Relaxed structures: Fm-3m GeTe(100) on Fm-3m CaSe(100)

1 cell of GeTe(100) on 1 of CaSe(100), with [01-1] along [011]; the film is strained by −0.4% and −0.4% in the plane and +0.2% along its normal. The learned potential PET-MAD placed the film on the substrate, for up to three pairs of terminations. DFT then relaxed up to 6 Å on each side of the interface, with the rest of the substrate held and the rest of the film rigid, and the same atoms of each slab alone.

The interface (7 Ca, 8 Ge, 7 Se and 8 Te atoms), relaxed in r2SCAN+rVV10:
30
Lattice="4.1864 0 0 0 4.1864 0 0 0 56" pbc="T T F"
Se 2.094 2.092 7.165
Ca 0.001 4.185 7.277
Ca 2.094 2.093 10.131
Se 4.185 4.186 10.172
Ca 0 0 13.11
Se 2.093 2.093 13.11
Se 0 0 16.07
Ca 2.093 2.093 16.07
Ca 0 0 19.03
Se 2.093 2.093 19.03
Se 0.001 0.003 21.965
Ca 2.094 2.096 21.994
Ca 0.003 4.182 24.889
Se 2.096 2.091 24.968
Ge 2.092 2.162 28.004
Te 0.012 4.091 28.034
Te 2.105 2.029 30.947
Ge 4.184 0.075 30.983
Ge 2.105 2.04 33.938
Te 0.012 4.133 33.938
Te 2.105 2.04 36.917
Ge 0.012 4.133 36.917
Ge 2.105 2.04 39.895
Te 0.012 4.133 39.895
Te 2.105 2.04 42.874
Ge 0.012 4.133 42.874
Te 0.014 4.046 45.89
Ge 2.102 2.127 46.002
Ge 0.011 0.11 48.667
Te 2.106 1.931 48.843

The strained slab of Fm-3m GeTe(100) alone (8 Ge and 8 Te atoms), relaxed in r2SCAN+rVV10:
16
Lattice="4.1864 0 0 0 4.1864 0 0 0 34.56" pbc="T T F"
Te 0.004 4.165 6.824
Ge 2.095 2.289 7.08
Ge 0.017 0.123 9.653
Te 2.111 2.074 9.823
Ge 2.106 2.08 12.818
Te 0.012 4.173 12.818
Te 2.106 2.08 15.796
Ge 0.012 4.173 15.796
Ge 2.106 2.08 18.775
Te 0.012 4.173 18.775
Te 2.106 2.08 21.753
Ge 0.012 4.173 21.753
Te 0.014 4.087 24.769
Ge 2.102 2.167 24.882
Ge 0.011 0.15 27.547
Te 2.106 1.972 27.722
